Relaxed point defects in NaCB (P-6m2)

Each is one defect in a periodic cell, named by the atoms that it adds and removes. Nearby atoms may have rearranged, and its site needn't be the most stable one. Unless it was free, the lattice is the bulk crystal's, which may come from another functional.

One interstitial H atom (B54C54HNa54, charge -1), loosely relaxed in r2SCAN:
163
Lattice="8.4193 0 0 4.2096 7.2913 0 0 0 24.9679" pbc="T T T"
B 5.611 3.239 -0.002
B 8.419 3.239 -0.002
B 7.015 5.673 -0.001
Na 2.807 0.03 2.138
Na 1.431 2.413 2.136
Na 4.182 2.413 2.127
Na 7.02 2.43 2.102
Na 5.616 4.864 2.102
Na 8.419 4.86 2.105
Na 11.229 4.873 2.081
Na 9.837 7.286 2.081
Na 12.616 7.284 2.076
C 1.372 0.793 4.096
C 4.254 0.793 4.095
C 7.023 0.809 4.13
B 5.612 1.611 4.126
B 8.42 1.6 4.127
C 5.62 3.247 4.149
C 2.813 3.281 4.095
B 4.199 4.051 4.126
B 9.836 4.054 4.13
C 4.212 5.679 4.132
C 9.834 5.678 4.133
B 5.597 6.491 4.128
B 8.43 6.486 4.134
B 11.228 6.481 4.129
C 8.427 3.243 4.158
B 7.021 4.05 4.155
C 7.02 5.675 4.159
B 2.81 1.617 4.347
H 2.8 1.618 5.627
Na 0.015 0.008 6.198
Na 5.608 0.011 6.196
Na 7.023 2.417 6.198
Na 4.306 2.483 6.248
Na 2.814 4.847 6.196
Na 5.606 4.872 6.197
Na 8.435 4.87 6.197
Na 7.018 7.179 6.249
Na 9.725 2.487 6.251
C 1.404 0.811 8.346
C 4.215 0.808 8.346
C 7.017 0.812 8.329
B 2.808 1.618 8.313
B 5.611 1.617 8.333
B 8.419 1.613 8.332
C 2.806 3.245 8.346
C 5.617 3.244 8.338
C 8.419 3.241 8.337
B 4.206 4.047 8.33
B 7.017 4.051 8.328
B 9.822 4.051 8.33
C 4.209 5.671 8.33
C 7.015 5.674 8.336
C 9.827 5.674 8.328
B 5.605 6.481 8.331
B 8.422 6.478 8.332
B 11.226 6.481 8.323
Na -0.001 0 10.388
Na 2.809 0.004 10.386
Na 5.617 0 10.387
Na 1.408 2.429 10.386
Na 4.208 2.429 10.387
Na 7.019 2.431 10.387
Na 2.809 4.865 10.387
Na 5.615 4.863 10.386
Na 8.421 4.862 10.386
C 1.403 0.812 12.5
C 4.209 0.812 12.499
C 7.016 0.812 12.497
B 2.804 1.618 12.496
B 5.611 1.618 12.492
B 8.418 1.618 12.492
C 2.806 3.242 12.499
C 5.613 3.242 12.497
C 8.42 3.242 12.497
B 4.208 4.049 12.492
B 7.014 4.049 12.491
B 9.821 4.049 12.492
C 4.21 5.673 12.497
C 7.016 5.673 12.497
C 9.823 5.673 12.497
B 5.611 6.479 12.492
B 8.417 6.479 12.492
B 11.224 6.479 12.492
Na 0.003 0.002 14.564
Na 2.809 0.001 14.565
Na 5.615 0.001 14.564
Na 1.405 2.432 14.565
Na 4.212 2.431 14.564
Na 7.019 2.431 14.564
Na 2.808 4.862 14.564
Na 5.615 4.863 14.563
Na 8.422 4.863 14.563
C 1.404 0.812 16.653
C 4.21 0.812 16.653
C 7.017 0.812 16.652
B 2.805 1.619 16.652
B 5.611 1.618 16.652
B 8.418 1.618 16.652
C 2.807 3.243 16.653
C 5.613 3.243 16.652
C 8.42 3.243 16.652
B 4.208 4.049 16.652
B 7.015 4.049 16.652
B 9.821 4.049 16.652
C 4.21 5.673 16.652
C 7.017 5.673 16.652
C 9.823 5.673 16.652
B 5.611 6.479 16.652
B 8.418 6.48 16.652
B 11.224 6.48 16.652
Na 0.002 0.001 18.738
Na 2.809 0.001 18.738
Na 5.615 0.001 18.738
Na 1.406 2.432 18.738
Na 4.212 2.432 18.738
Na 7.019 2.432 18.738
Na 2.809 4.862 18.738
Na 5.615 4.862 18.738
Na 8.422 4.862 18.738
C 1.406 0.813 20.803
C 4.212 0.813 20.804
C 7.019 0.813 20.804
B 2.806 1.619 20.809
B 5.613 1.619 20.809
B 8.42 1.619 20.809
C 2.809 3.243 20.804
C 5.615 3.243 20.804
C 8.422 3.243 20.805
B 4.21 4.049 20.809
B 7.016 4.049 20.809
B 9.823 4.049 20.809
C 4.212 5.674 20.804
C 7.019 5.674 20.805
C 9.825 5.673 20.804
B 5.613 6.48 20.809
B 8.42 6.48 20.809
B 11.226 6.48 20.809
Na 5.612 -0.001 22.904
Na 1.402 2.43 22.906
Na 4.209 2.429 22.906
Na 7.015 2.43 22.906
Na 2.806 4.859 22.904
Na 5.613 4.859 22.906
Na 8.417 4.858 22.907
Na 4.21 7.29 22.904
Na 7.016 7.289 22.906
C 2.802 1.616 24.946
C 11.222 6.477 24.944
B 1.404 0.81 24.96
B 4.207 0.81 24.962
B 7.015 0.812 24.957
C 5.608 1.615 24.951
C 8.417 1.616 24.951
B 2.805 3.24 24.962
C 4.206 4.045 24.951
C 7.012 4.047 24.96
C 9.818 4.045 24.953
B 4.209 5.67 24.957
B 9.821 5.67 24.958
C 5.609 6.477 24.951
C 8.416 6.477 24.953

One interstitial H atom (B114C114HNa114, charge +1), relaxed in r2SCAN:
343
Lattice="11.2257 4.8609 0 9.8225 -7.2913 0 4.2096 2.4304 -24.9679" pbc="T T T"
C 14.029 -3.241 -24.955
C 18.23 -0.814 -24.965
H 14.067 -3.243 -23.851
Na 18.258 -2.435 -22.873
Na 8.424 -0.001 -22.878
Na 11.222 0.016 -22.876
Na 14.032 0.021 -22.868
Na 16.843 0.026 -22.874
Na 19.634 0 -22.873
Na 22.433 -0.009 -22.867
Na 7.032 2.419 -22.865
Na 9.826 2.435 -22.874
Na 12.629 2.431 -22.873
Na 15.435 2.439 -22.875
Na 18.241 2.433 -22.877
Na 21.025 2.426 -22.876
Na 14.015 4.843 -22.872
Na 16.857 4.843 -22.875
Na 11.226 4.858 -22.873
Na 12.546 -2.385 -22.827
Na 15.525 -2.373 -22.811
Na 4.207 2.33 -22.818
C 12.625 -4.051 -20.82
C 15.436 -4.05 -20.821
B 11.222 -3.244 -20.807
B 14.032 -3.244 -20.827
B 16.844 -3.245 -20.805
C 8.419 -1.619 -20.809
C 11.222 -1.617 -20.806
C 14.03 -1.616 -20.82
C 16.84 -1.616 -20.802
C 19.644 -1.618 -20.808
B 9.822 -0.812 -20.803
B 12.628 -0.808 -20.807
B 15.436 -0.808 -20.804
B 18.243 -0.811 -20.8
B 21.047 -0.813 -20.804
C 7.017 0.812 -20.806
C 9.823 0.813 -20.81
C 12.629 0.815 -20.806
C 15.435 0.813 -20.805
C 18.24 0.813 -20.808
C 21.046 0.812 -20.806
B 5.617 1.613 -20.807
B 8.423 1.616 -20.806
B 11.227 1.62 -20.802
B 14.034 1.62 -20.804
B 16.839 1.62 -20.803
B 19.644 1.617 -20.803
C 8.42 3.242 -20.805
C 11.224 3.244 -20.807
C 14.031 3.243 -20.808
C 16.84 3.243 -20.808
B 9.824 4.049 -20.801
B 12.629 4.046 -20.8
B 15.438 4.046 -20.8
B 18.245 4.048 -20.804
C 12.626 5.671 -20.804
C 15.434 5.669 -20.803
B 14.029 6.474 -20.805
Na 14.038 -4.867 -18.715
Na 9.827 -2.427 -18.711
Na 12.634 -2.432 -18.718
Na 15.437 -2.437 -18.718
Na 18.239 -2.424 -18.71
Na 8.422 -0.001 -18.713
Na 11.222 0.001 -18.711
Na 14.03 -0.003 -18.711
Na 16.838 0.001 -18.71
Na 19.646 0.005 -18.711
Na 22.454 -0.001 -18.711
Na 7.022 2.424 -18.711
Na 9.819 2.435 -18.712
Na 12.628 2.428 -18.711
Na 15.437 2.424 -18.711
Na 18.245 2.43 -18.712
Na 11.225 4.864 -18.71
Na 14.035 4.856 -18.71
Na 16.843 4.851 -18.71
C 12.628 -4.048 -16.648
C 15.435 -4.048 -16.648
B 11.227 -3.242 -16.644
B 14.033 -3.243 -16.646
B 16.839 -3.242 -16.645
C 8.418 -1.616 -16.645
C 11.225 -1.616 -16.646
C 14.031 -1.618 -16.648
C 16.838 -1.617 -16.646
C 19.644 -1.616 -16.646
B 7.016 -0.812 -16.643
B 9.823 -0.811 -16.643
B 12.63 -0.812 -16.645
B 15.437 -0.813 -16.645
B 18.243 -0.811 -16.644
B 21.05 -0.811 -16.643
C 4.208 0.812 -16.645
C 7.015 0.813 -16.646
C 9.821 0.814 -16.646
C 12.627 0.813 -16.646
C 15.434 0.813 -16.645
C 18.241 0.814 -16.645
C 21.048 0.815 -16.645
B 2.808 1.618 -16.643
B 5.613 1.618 -16.644
B 8.419 1.619 -16.644
B 11.226 1.619 -16.645
B 14.033 1.617 -16.643
B 16.839 1.618 -16.642
B 19.646 1.62 -16.643
C 8.418 3.244 -16.647
C 11.224 3.244 -16.646
C 14.03 3.243 -16.645
C 16.837 3.243 -16.644
B 12.629 4.049 -16.643
B 15.435 4.048 -16.642
B 9.823 4.05 -16.644
C 12.628 5.674 -16.645
Na 11.226 -4.859 -14.556
Na 14.035 -4.864 -14.557
Na 9.822 -2.427 -14.558
Na 12.632 -2.432 -14.558
Na 15.439 -2.436 -14.558
Na 18.242 -2.429 -14.562
Na 5.613 -0.006 -14.557
Na 8.421 0.002 -14.56
Na 11.229 0.002 -14.56
Na 14.036 -0.004 -14.56
Na 16.841 -0.004 -14.56
Na 19.644 0.004 -14.559
Na 7.018 2.427 -14.56
Na 9.821 2.431 -14.563
Na 12.627 2.428 -14.562
Na 15.434 2.425 -14.557
Na 18.24 2.431 -14.558
Na 11.224 4.863 -14.561
Na 14.031 4.858 -14.557
B 12.629 -5.673 -12.483
C 9.821 -4.047 -12.483
C 12.628 -4.048 -12.482
C 15.434 -4.048 -12.482
B 8.42 -3.242 -12.483
B 11.226 -3.242 -12.483
B 14.033 -3.243 -12.482
B 16.839 -3.243 -12.483
C 8.417 -1.617 -12.484
C 11.224 -1.617 -12.484
C 14.031 -1.618 -12.483
C 16.837 -1.618 -12.483
C 19.643 -1.617 -12.484
B 7.016 -0.813 -12.483
B 9.823 -0.812 -12.484
B 12.629 -0.812 -12.483
B 15.436 -0.813 -12.483
B 18.242 -0.812 -12.483
B 21.048 -0.812 -12.484
C 4.208 0.812 -12.483
C 7.014 0.813 -12.483
C 9.82 0.813 -12.485
C 12.627 0.813 -12.484
C 15.433 0.812 -12.483
C 18.24 0.813 -12.483
B 5.613 1.618 -12.483
B 8.419 1.618 -12.484
B 11.225 1.618 -12.485
B 14.032 1.618 -12.484
B 16.839 1.618 -12.483
C 8.418 3.243 -12.484
C 11.223 3.244 -12.486
C 14.03 3.243 -12.484
C 16.836 3.243 -12.483
B 9.822 4.049 -12.485
B 12.628 4.049 -12.485
B 15.435 4.048 -12.483
C 12.627 5.674 -12.484
Na 11.227 -4.86 -10.408
Na 14.035 -4.865 -10.406
Na 7.018 -2.436 -10.407
Na 9.825 -2.428 -10.409
Na 12.631 -2.43 -10.405
Na 15.438 -2.434 -10.402
Na 18.242 -2.431 -10.405
Na 5.614 -0.007 -10.407
Na 8.417 0 -10.407
Na 11.223 0 -10.407
Na 14.03 -0.004 -10.406
Na 16.837 -0.005 -10.406
Na 19.645 0.003 -10.407
Na 7.017 2.425 -10.404
Na 9.82 2.433 -10.409
Na 12.626 2.43 -10.41
Na 15.435 2.425 -10.409
Na 11.223 4.862 -10.409
Na 14.031 4.857 -10.41
C 11.222 -6.479 -8.321
B 12.628 -5.674 -8.323
C 9.82 -4.048 -8.32
C 12.626 -4.049 -8.321
C 15.433 -4.049 -8.321
B 8.418 -3.243 -8.323
B 11.225 -3.243 -8.323
B 14.032 -3.244 -8.323
B 16.839 -3.244 -8.322
C 5.609 -1.619 -8.323
C 8.417 -1.618 -8.323
C 11.223 -1.618 -8.322
C 14.03 -1.618 -8.321
C 16.836 -1.618 -8.32
C 19.642 -1.617 -8.319
B 4.208 -0.813 -8.325
B 7.015 -0.814 -8.325
B 9.822 -0.813 -8.325
B 12.628 -0.813 -8.324
B 15.435 -0.813 -8.323
B 18.241 -0.812 -8.322
B 21.047 -0.812 -8.322
C 4.207 0.812 -8.323
C 7.013 0.811 -8.323
C 9.82 0.812 -8.324
C 12.626 0.812 -8.324
C 15.432 0.812 -8.323
C 18.239 0.813 -8.321
B 5.612 1.617 -8.324
B 8.419 1.617 -8.325
B 11.225 1.618 -8.326
B 14.031 1.618 -8.326
B 16.837 1.617 -8.324
C 8.417 3.243 -8.321
C 11.222 3.243 -8.323
C 14.028 3.243 -8.324
B 9.822 4.049 -8.323
B 12.627 4.048 -8.324
Na 11.222 -4.86 -6.252
Na 14.031 -4.866 -6.255
Na 7.012 -2.437 -6.255
Na 9.821 -2.427 -6.255
Na 12.63 -2.43 -6.255
Na 15.438 -2.437 -6.255
Na 2.801 -0.002 -6.256
Na 5.612 -0.008 -6.258
Na 8.42 -0.005 -6.258
Na 11.228 0.002 -6.258
Na 14.035 -0.003 -6.257
Na 16.836 -0.005 -6.252
Na 7.019 2.421 -6.256
Na 9.822 2.43 -6.255
Na 12.624 2.43 -6.256
Na 15.43 2.425 -6.258
Na 11.22 4.865 -6.252
Na 18.241 -2.434 -6.25
Na 19.642 0.002 -6.25
B 12.628 -5.675 -4.162
C 15.432 -4.051 -4.16
C 7.012 -4.05 -4.158
C 12.626 -4.05 -4.157
B 8.417 -3.243 -4.163
B 11.225 -3.243 -4.162
B 14.03 -3.244 -4.164
B 16.835 -3.246 -4.166
C 5.61 -1.62 -4.163
C 8.416 -1.618 -4.163
C 11.223 -1.618 -4.161
C 14.029 -1.62 -4.16
C 16.835 -1.621 -4.16
B 4.209 -0.816 -4.169
B 7.015 -0.814 -4.168
B 9.822 -0.812 -4.167
B 12.628 -0.813 -4.165
B 15.433 -0.815 -4.164
B 18.239 -0.814 -4.161
C 4.207 0.81 -4.163
C 7.013 0.81 -4.164
C 9.82 0.812 -4.162
C 12.626 0.811 -4.161
C 15.432 0.81 -4.161
B 5.611 1.615 -4.167
B 8.418 1.616 -4.167
B 11.225 1.616 -4.165
B 14.031 1.616 -4.166
B 16.836 1.616 -4.166
C 8.415 3.24 -4.162
C 11.222 3.241 -4.159
C 14.029 3.241 -4.163
B 9.82 4.045 -4.162
B 12.627 4.046 -4.163
C 11.223 -6.48 -4.148
B 9.82 -5.674 -4.148
C 9.819 -4.048 -4.15
C 19.64 -1.62 -4.148
Na 8.402 -4.85 -2.104
Na 11.231 -4.85 -2.105
Na 14.031 -4.867 -2.099
Na 4.217 -2.438 -2.099
Na 7.014 -2.426 -2.104
Na 9.818 -2.398 -2.115
Na 12.625 -2.422 -2.098
Na 15.427 -2.438 -2.097
Na 18.219 -2.449 -2.116
Na 2.829 -0.018 -2.118
Na 5.616 -0.005 -2.101
Na 8.413 0.01 -2.098
Na 11.225 0.013 -2.096
Na 14.031 0.001 -2.096
Na 16.832 -0.009 -2.102
Na 7.011 2.421 -2.098
Na 9.818 2.427 -2.102
Na 12.635 2.431 -2.1
Na 11.225 4.849 -2.108
B 11.288 -6.517 -0.029
C 12.634 -5.681 -0.011
B 15.425 -4.054 0.001
B 7.012 -4.048 -0.013
B 9.818 -3.975 -0.029
B 12.626 -4.047 -0.011
C 5.619 -3.249 0
C 8.42 -3.231 -0.015
C 11.218 -3.231 -0.013
C 16.828 -3.244 -0.002
B 19.58 -1.654 -0.027
B 2.819 -1.624 -0.008
B 5.618 -1.62 -0.001
B 8.418 -1.602 -0.009
B 11.219 -1.602 -0.006
B 14.019 -1.614 -0.001
B 16.822 -1.625 -0.008
C 1.414 -0.813 -0.013
C 4.215 -0.816 -0.004
C 7.016 -0.809 -0.002
C 9.82 -0.798 -0.002
C 12.621 -0.804 0
C 15.426 -0.818 -0.002
C 18.233 -0.821 -0.012
B 4.218 0.804 -0.007
B 7.012 0.813 0.001
B 9.818 0.824 0
B 12.632 0.819 -0.002
B 15.434 0.805 -0.002
C 5.611 1.617 -0.001
C 8.414 1.62 0
C 11.227 1.633 0.001
C 14.038 1.618 -0.003
B 8.401 3.237 -0.007
B 11.222 3.245 -0.011
C 9.807 4.049 -0.012

One interstitial H atom (B114C114HNa114, atomic moments summing to 0.5 μB), relaxed in r2SCAN:
343
Lattice="11.2257 4.8609 0 9.8225 -7.2913 0 4.2096 2.4304 -24.9679" pbc="T T T"
Na 14.017 -4.874 -22.914
Na 12.633 -2.438 -22.896
Na 15.45 -2.443 -22.875
Na 18.222 -2.436 -22.879
Na 8.422 0.002 -22.896
Na 11.231 -0.007 -22.894
Na 14.04 -0.009 -22.893
Na 16.838 0.019 -22.913
Na 19.64 -0.003 -22.897
Na 22.444 -0.007 -22.895
Na 9.836 2.421 -22.911
Na 12.634 2.425 -22.89
Na 15.431 2.438 -22.895
Na 18.242 2.437 -22.895
Na 21.048 2.427 -22.896
Na 7.012 2.45 -22.874
Na 11.218 4.855 -22.898
Na 14.027 4.854 -22.893
Na 16.84 4.869 -22.895
C 15.394 -4.074 -20.874
C 16.838 -1.572 -20.877
C 8.459 3.218 -20.876
C 12.616 -4.056 -20.818
B 14.024 -3.257 -20.831
B 11.22 -3.248 -20.813
C 8.418 -1.616 -20.811
C 11.226 -1.624 -20.812
C 14.032 -1.622 -20.812
C 19.64 -1.621 -20.814
B 9.828 -0.819 -20.813
B 12.635 -0.82 -20.81
B 15.443 -0.802 -20.832
B 18.233 -0.798 -20.834
B 21.041 -0.817 -20.809
C 7.017 0.814 -20.814
C 9.831 0.803 -20.817
C 12.633 0.808 -20.812
C 15.433 0.821 -20.82
C 18.241 0.825 -20.819
C 21.043 0.81 -20.812
B 5.6 1.618 -20.832
B 8.436 1.615 -20.83
B 11.233 1.611 -20.815
B 14.034 1.62 -20.812
B 16.838 1.625 -20.815
B 19.645 1.622 -20.812
C 11.234 3.235 -20.819
C 14.031 3.243 -20.809
C 16.836 3.247 -20.811
B 9.834 4.035 -20.833
B 12.631 4.044 -20.811
B 15.433 4.049 -20.81
B 18.241 4.055 -20.81
C 12.621 5.668 -20.81
C 15.425 5.668 -20.816
B 14.026 6.473 -20.813
B 16.838 -3.242 -20.702
H 16.852 -3.244 -19.457
Na 14.041 -4.86 -18.728
Na 9.824 -2.43 -18.729
Na 12.617 -2.44 -18.73
Na 15.354 -2.389 -18.686
Na 18.332 -2.384 -18.678
Na 8.432 -0.01 -18.727
Na 11.231 -0.003 -18.732
Na 14.036 0.006 -18.73
Na 16.845 -0.016 -18.734
Na 19.649 0.015 -18.725
Na 22.452 -0.004 -18.724
Na 7.012 2.336 -18.679
Na 9.819 2.434 -18.733
Na 12.63 2.427 -18.728
Na 15.438 2.423 -18.725
Na 18.239 2.433 -18.729
Na 16.83 4.85 -18.729
Na 11.239 4.857 -18.728
Na 14.035 4.858 -18.722
C 12.628 -4.048 -16.641
C 15.435 -4.049 -16.631
B 11.227 -3.243 -16.644
B 14.033 -3.245 -16.633
B 16.842 -3.242 -16.644
C 8.42 -1.616 -16.645
C 11.226 -1.618 -16.645
C 14.031 -1.617 -16.634
C 16.839 -1.615 -16.634
C 19.648 -1.615 -16.635
B 7.019 -0.811 -16.643
B 9.826 -0.812 -16.645
B 12.632 -0.813 -16.644
B 15.439 -0.81 -16.635
B 18.244 -0.809 -16.635
B 21.051 -0.811 -16.643
C 4.208 0.812 -16.641
C 7.016 0.811 -16.634
C 9.825 0.813 -16.645
C 12.63 0.813 -16.647
C 15.436 0.814 -16.643
C 18.241 0.814 -16.643
C 21.047 0.815 -16.645
B 2.808 1.618 -16.643
B 5.612 1.617 -16.632
B 8.425 1.618 -16.635
B 11.23 1.618 -16.647
B 14.035 1.618 -16.645
B 16.841 1.619 -16.645
B 19.647 1.621 -16.644
C 8.422 3.242 -16.633
C 11.227 3.243 -16.645
C 14.032 3.243 -16.646
C 16.839 3.244 -16.645
B 9.827 4.047 -16.635
B 12.632 4.048 -16.645
B 15.437 4.048 -16.644
C 12.629 5.674 -16.645
Na 11.228 -4.858 -14.56
Na 14.034 -4.864 -14.555
Na 9.824 -2.427 -14.561
Na 12.632 -2.43 -14.558
Na 15.442 -2.436 -14.555
Na 18.244 -2.429 -14.562
Na 5.614 -0.005 -14.558
Na 8.423 0.002 -14.562
Na 11.23 0.001 -14.563
Na 14.037 -0.001 -14.561
Na 16.843 -0.002 -14.56
Na 19.649 0.005 -14.562
Na 7.02 2.428 -14.559
Na 9.824 2.431 -14.563
Na 12.63 2.427 -14.567
Na 15.436 2.427 -14.564
Na 18.242 2.433 -14.562
Na 11.23 4.863 -14.564
Na 14.033 4.86 -14.561
B 12.631 -5.672 -12.482
C 9.822 -4.046 -12.483
C 12.628 -4.047 -12.48
C 15.435 -4.047 -12.477
B 8.421 -3.241 -12.483
B 11.228 -3.241 -12.482
B 14.034 -3.242 -12.478
B 16.841 -3.242 -12.477
C 8.419 -1.616 -12.482
C 11.226 -1.616 -12.482
C 14.032 -1.617 -12.478
C 16.839 -1.617 -12.478
C 19.645 -1.616 -12.483
B 7.018 -0.811 -12.481
B 9.825 -0.81 -12.482
B 12.631 -0.811 -12.481
B 15.437 -0.812 -12.479
B 18.244 -0.811 -12.481
B 21.05 -0.811 -12.484
C 4.209 0.813 -12.481
C 7.016 0.814 -12.48
C 9.822 0.815 -12.482
C 12.629 0.814 -12.483
C 15.435 0.813 -12.481
C 18.242 0.814 -12.482
B 5.615 1.619 -12.479
B 8.421 1.619 -12.48
B 11.228 1.62 -12.483
B 14.034 1.619 -12.483
B 16.84 1.619 -12.482
C 8.419 3.245 -12.479
C 11.225 3.245 -12.484
C 14.031 3.244 -12.484
C 16.838 3.244 -12.482
B 9.824 4.05 -12.483
B 12.63 4.05 -12.484
B 15.437 4.049 -12.482
C 12.628 5.675 -12.484
Na 11.228 -4.858 -10.405
Na 14.032 -4.862 -10.399
Na 7.019 -2.435 -10.403
Na 9.824 -2.427 -10.403
Na 12.63 -2.427 -10.398
Na 15.437 -2.433 -10.397
Na 18.245 -2.433 -10.401
Na 5.611 -0.004 -10.401
Na 8.418 0.001 -10.401
Na 11.226 0.003 -10.402
Na 14.035 0.001 -10.399
Na 16.842 -0.005 -10.399
Na 19.647 0.003 -10.404
Na 7.017 2.425 -10.398
Na 9.824 2.433 -10.403
Na 12.631 2.432 -10.404
Na 15.438 2.428 -10.404
Na 11.225 4.863 -10.407
Na 14.032 4.859 -10.406
C 11.224 -6.477 -8.324
B 12.63 -5.672 -8.323
C 9.821 -4.047 -8.323
C 12.627 -4.047 -8.322
C 15.434 -4.048 -8.32
B 8.42 -3.242 -8.322
B 11.227 -3.241 -8.323
B 14.033 -3.242 -8.321
B 16.839 -3.242 -8.319
C 5.612 -1.617 -8.321
C 8.418 -1.617 -8.322
C 11.224 -1.616 -8.322
C 14.031 -1.616 -8.32
C 16.837 -1.617 -8.319
C 19.644 -1.616 -8.322
B 4.21 -0.812 -8.322
B 7.017 -0.812 -8.322
B 9.823 -0.811 -8.322
B 12.63 -0.811 -8.321
B 15.436 -0.812 -8.319
B 18.243 -0.812 -8.32
B 21.049 -0.811 -8.324
C 4.208 0.813 -8.322
C 7.015 0.813 -8.321
C 9.821 0.814 -8.322
C 12.628 0.815 -8.321
C 15.434 0.813 -8.32
C 18.241 0.813 -8.32
B 5.613 1.618 -8.321
B 8.42 1.619 -8.321
B 11.227 1.62 -8.322
B 14.033 1.619 -8.321
B 16.839 1.618 -8.32
C 8.418 3.244 -8.32
C 11.224 3.245 -8.323
C 14.031 3.244 -8.322
B 9.823 4.05 -8.322
B 12.63 4.05 -8.324
Na 11.225 -4.859 -6.245
Na 14.031 -4.864 -6.244
Na 7.018 -2.436 -6.238
Na 9.823 -2.429 -6.242
Na 12.63 -2.428 -6.243
Na 15.434 -2.432 -6.237
Na 18.242 -2.435 -6.238
Na 2.809 0 -6.242
Na 5.616 -0.003 -6.242
Na 8.422 -0.005 -6.241
Na 11.225 0.003 -6.241
Na 14.032 0.001 -6.237
Na 16.839 -0.003 -6.236
Na 19.647 -0.004 -6.24
Na 7.013 2.426 -6.239
Na 9.82 2.432 -6.24
Na 12.629 2.432 -6.24
Na 15.437 2.429 -6.238
Na 11.227 4.863 -6.242
C 11.224 -6.479 -4.161
B 9.823 -5.674 -4.161
B 12.629 -5.673 -4.162
C 7.014 -4.05 -4.157
C 9.821 -4.049 -4.161
C 12.627 -4.049 -4.162
C 15.433 -4.049 -4.16
B 8.419 -3.244 -4.16
B 11.226 -3.243 -4.163
B 14.032 -3.243 -4.162
B 16.838 -3.244 -4.16
C 5.611 -1.619 -4.158
C 8.418 -1.619 -4.159
C 11.224 -1.618 -4.161
C 14.03 -1.618 -4.16
C 16.836 -1.619 -4.158
C 19.643 -1.619 -4.159
B 4.21 -0.813 -4.16
B 7.016 -0.814 -4.16
B 9.822 -0.813 -4.161
B 12.629 -0.812 -4.162
B 15.435 -0.813 -4.159
B 18.242 -0.814 -4.159
C 4.208 0.812 -4.16
C 7.014 0.811 -4.16
C 9.821 0.812 -4.16
C 12.627 0.813 -4.16
C 15.433 0.812 -4.157
B 5.613 1.617 -4.161
B 8.419 1.617 -4.161
B 11.226 1.618 -4.161
B 14.032 1.618 -4.159
B 16.839 1.617 -4.158
C 8.417 3.242 -4.159
C 11.224 3.243 -4.16
C 14.03 3.243 -4.159
B 9.823 4.048 -4.16
B 12.629 4.049 -4.161
Na 8.418 -4.864 -2.08
Na 11.224 -4.856 -2.084
Na 14.03 -4.861 -2.085
Na 4.209 -2.429 -2.078
Na 7.017 -2.434 -2.078
Na 9.821 -2.43 -2.082
Na 12.627 -2.427 -2.087
Na 15.434 -2.434 -2.086
Na 18.239 -2.435 -2.082
Na 2.805 0.002 -2.08
Na 5.611 -0.002 -2.081
Na 8.417 -0.005 -2.082
Na 11.225 0.005 -2.085
Na 14.032 0.002 -2.084
Na 16.836 -0.002 -2.079
Na 7.015 2.426 -2.084
Na 9.823 2.428 -2.084
Na 12.629 2.435 -2.082
Na 11.223 4.865 -2.082
B 11.224 -6.478 -0.004
C 9.822 -5.674 -0.005
C 12.629 -5.672 -0.001
B 7.015 -4.05 -0.002
B 9.822 -4.05 -0.003
B 12.627 -4.047 -0.005
B 15.431 -4.049 -0.005
C 5.613 -3.243 -0.002
C 8.42 -3.244 -0.002
C 11.226 -3.242 -0.007
C 14.031 -3.242 -0.009
C 16.837 -3.243 -0.004
B 2.805 -1.615 -0.002
B 5.611 -1.619 -0.004
B 8.419 -1.62 -0.002
B 11.224 -1.617 -0.008
B 14.03 -1.617 -0.009
B 16.835 -1.619 -0.004
B 19.642 -1.618 -0.006
C 1.403 -0.811 -0.006
C 4.21 -0.812 -0.003
C 7.017 -0.814 -0.004
C 9.823 -0.812 -0.004
C 12.628 -0.81 -0.008
C 15.435 -0.811 -0.005
C 18.241 -0.814 -0.004
B 4.208 0.813 -0.002
B 7.015 0.812 -0.006
B 9.82 0.812 -0.005
B 12.627 0.814 -0.005
B 15.433 0.813 -0.003
C 5.613 1.618 -0.005
C 8.419 1.617 -0.004
C 11.225 1.619 -0.005
C 14.032 1.62 -0.003
B 8.416 3.242 -0.005
B 11.223 3.243 -0.007
C 9.821 4.048 -0.006
